Relaxed structures: P6/mmm LaCu2(0001) on Fm-3m Al(111)

3 cells of LaCu2(0001) on 7 of Al(111), with [01-10] along [2-31]; the film is strained by +0.3% and +0.3% in the plane and −0.4% along its normal. The learned potential PET-MAD placed the film on the substrate, for up to three pairs of terminations. DFT then relaxed up to 6 Å on each side of the interface, with the rest of the substrate held and the rest of the film rigid, and the same atoms of each slab alone.

The interface (42 Al, 18 Cu and 9 La atoms), relaxed in r2SCAN+rVV10:
69
Lattice="-1.4063 7.3076 0 -5.6254 -4.8717 0 0 0 35.84" pbc="T T F"
Al -5.627 -1.633 6.61
Al -2.814 -1.633 6.61
Al -4.221 0.803 6.61
Al -1.408 0.803 6.61
Al -5.627 3.239 6.61
Al -2.814 3.239 6.61
Al -1.408 5.675 6.61
Al -5.624 -3.252 8.929
Al -4.217 -0.816 8.929
Al -1.405 -0.816 8.929
Al -5.624 1.62 8.929
Al -2.811 1.62 8.929
Al -4.217 4.056 8.929
Al -1.405 4.056 8.929
Al -4.219 -2.436 11.225
Al -5.625 0 11.225
Al -2.813 0 11.225
Al 0 0 11.225
Al -4.219 2.436 11.225
Al -1.406 2.436 11.225
Al -2.813 4.872 11.225
Al -5.625 -1.624 13.522
Al -2.813 -1.624 13.522
Al -4.219 0.812 13.522
Al -1.406 0.812 13.522
Al -5.625 3.248 13.522
Al -2.813 3.248 13.522
Al -1.406 5.684 13.522
Al -5.628 -3.251 15.755
Al -4.223 -0.801 15.859
Al -1.451 -0.835 15.882
Al -5.615 1.62 15.859
Al -2.82 1.615 15.863
Al -4.181 4.029 15.88
Al -1.405 4.107 15.879
Al -4.199 -2.47 18.018
Al -0.042 0.02 18.019
Al -1.368 2.477 18.021
Al -5.632 -0.018 18.26
Al -2.784 0.019 18.266
Al -4.235 2.466 18.264
Al -2.809 4.887 18.693
Cu -5.623 -3.231 19.917
Cu -3.501 -1.579 20.118
Cu -4.219 0.823 20.105
Cu -6.643 1.4 20.11
Cu -2.49 2.639 20.117
Cu -2.809 4.884 21.18
La -5.856 -0.93 22.014
La -1.869 0.277 22.007
La -4.907 3.117 22.012
Cu -2.797 4.875 23.693
Cu -3.68 -1.634 23.953
Cu -4.206 0.814 24.006
Cu -6.589 1.585 23.962
Cu -2.353 2.494 23.963
Cu -5.613 -3.245 24.056
La -6.076 -0.811 25.853
La -1.857 0.001 25.853
La -4.67 3.248 25.853
Cu -5.597 -3.244 27.803
Cu -3.723 -1.621 27.799
Cu -4.191 0.816 27.803
Cu -6.535 1.627 27.799
Cu -2.316 2.439 27.799
Cu -2.784 4.876 27.803
La -6.067 -0.81 29.427
La -1.848 0.002 29.427
La -4.661 3.25 29.427

The strained slab of P6/mmm LaCu2(0001) alone (18 Cu and 9 La atoms), relaxed in r2SCAN+rVV10:
27
Lattice="-1.4063 7.3076 0 -5.6254 -4.8717 0 0 0 22.4" pbc="T T F"
Cu -5.61 -3.227 6.579
Cu -3.735 -1.603 6.58
Cu -4.204 0.833 6.581
Cu -6.548 1.645 6.581
Cu -2.329 2.457 6.579
Cu -2.798 4.893 6.582
La -6.079 -0.794 8.354
La -1.86 0.02 8.354
La -4.673 3.267 8.354
Cu -5.608 -3.231 10.294
Cu -3.736 -1.606 10.293
Cu -4.202 0.829 10.293
Cu -6.549 1.641 10.293
Cu -2.33 2.453 10.294
Cu -2.796 4.889 10.292
La -6.08 -0.799 12.187
La -1.861 0.013 12.187
La -4.674 3.26 12.187
Cu -5.601 -3.232 14.137
Cu -3.727 -1.609 14.133
Cu -4.195 0.828 14.137
Cu -6.539 1.639 14.133
Cu -2.32 2.451 14.133
Cu -2.788 4.888 14.137
La -6.071 -0.798 15.761
La -1.852 0.014 15.761
La -4.665 3.262 15.761

The interface (42 Al, 18 Cu and 9 La atoms), relaxed in r2SCAN+rVV10:
69
Lattice="-1.4063 7.3076 0 -5.6254 -4.8717 0 0 0 38.4" pbc="T T F"
Al -5.627 -1.633 7.447
Al -2.814 -1.633 7.447
Al -4.221 0.803 7.447
Al -1.408 0.803 7.447
Al -5.627 3.239 7.447
Al -2.814 3.239 7.447
Al -1.408 5.675 7.447
Al -5.624 -3.252 9.765
Al -4.217 -0.816 9.765
Al -1.405 -0.816 9.765
Al -5.624 1.62 9.765
Al -2.811 1.62 9.765
Al -4.217 4.056 9.765
Al -1.405 4.056 9.765
Al -4.219 -2.436 12.062
Al -5.625 0 12.062
Al -2.813 0 12.062
Al 0 0 12.062
Al -4.219 2.436 12.062
Al -1.406 2.436 12.062
Al -2.813 4.872 12.062
Al -5.625 -1.624 14.358
Al -2.813 -1.624 14.358
Al -4.219 0.812 14.358
Al -1.406 0.812 14.358
Al -5.625 3.248 14.358
Al -2.813 3.248 14.358
Al -1.406 5.684 14.358
Al -5.628 1.621 16.605
Al -5.629 -3.206 16.704
Al -4.194 -0.816 16.68
Al -1.43 -0.831 16.674
Al -2.774 1.599 16.706
Al -1.444 4.036 16.718
Al -4.232 4.088 16.673
Al -5.633 0.028 18.843
Al -7.018 2.438 18.82
Al -4.225 2.432 18.822
Al -4.205 -2.493 19.129
Al -2.869 0.034 19.142
Al -2.766 4.919 19.123
Al -1.4 2.447 19.277
La -5.138 -0.827 21.777
La -0.903 0.008 21.766
La -3.708 3.226 21.765
Cu -4.645 -3.25 23.627
Cu -2.776 -1.632 23.645
Cu -3.241 0.796 23.627
Cu -5.59 1.617 23.619
Cu -1.371 2.429 23.616
Cu -1.849 4.868 23.626
La -5.122 -0.812 25.543
La -0.892 -0.003 25.543
La -3.707 3.236 25.543
Cu -4.642 -3.25 27.434
Cu -2.768 -1.627 27.431
Cu -3.236 0.81 27.434
Cu -5.581 1.621 27.431
Cu -1.362 2.433 27.431
Cu -1.83 4.87 27.434
La -5.105 -0.813 29.348
La -0.886 0 29.348
La -3.699 3.247 29.348
Cu -4.637 -3.244 31.093
Cu -2.762 -1.621 31.094
Cu -3.231 0.815 31.093
Cu -5.575 1.627 31.094
Cu -1.356 2.439 31.094
Cu -1.825 4.875 31.093

The strained slab of P6/mmm LaCu2(0001) alone (18 Cu and 9 La atoms), relaxed in r2SCAN+rVV10:
27
Lattice="-1.4063 7.3076 0 -5.6254 -4.8717 0 0 0 22.4" pbc="T T F"
La -5.112 -0.809 6.58
La -0.893 0.003 6.58
La -3.706 3.251 6.58
Cu -4.644 -3.243 8.241
Cu -2.766 -1.62 8.242
Cu -3.237 0.816 8.241
Cu -5.579 1.628 8.242
Cu -1.36 2.44 8.242
Cu -1.831 4.876 8.241
La -5.113 -0.808 10.191
La -0.894 0.004 10.191
La -3.706 3.252 10.191
Cu -4.64 -3.239 12.096
Cu -2.766 -1.616 12.093
Cu -3.234 0.821 12.096
Cu -5.579 1.632 12.093
Cu -1.359 2.444 12.093
Cu -1.827 4.881 12.096
La -5.103 -0.802 14.009
La -0.884 0.01 14.009
La -3.696 3.258 14.009
Cu -4.635 -3.234 15.754
Cu -2.76 -1.61 15.755
Cu -3.229 0.826 15.754
Cu -5.572 1.637 15.755
Cu -1.353 2.449 15.755
Cu -1.822 4.886 15.754
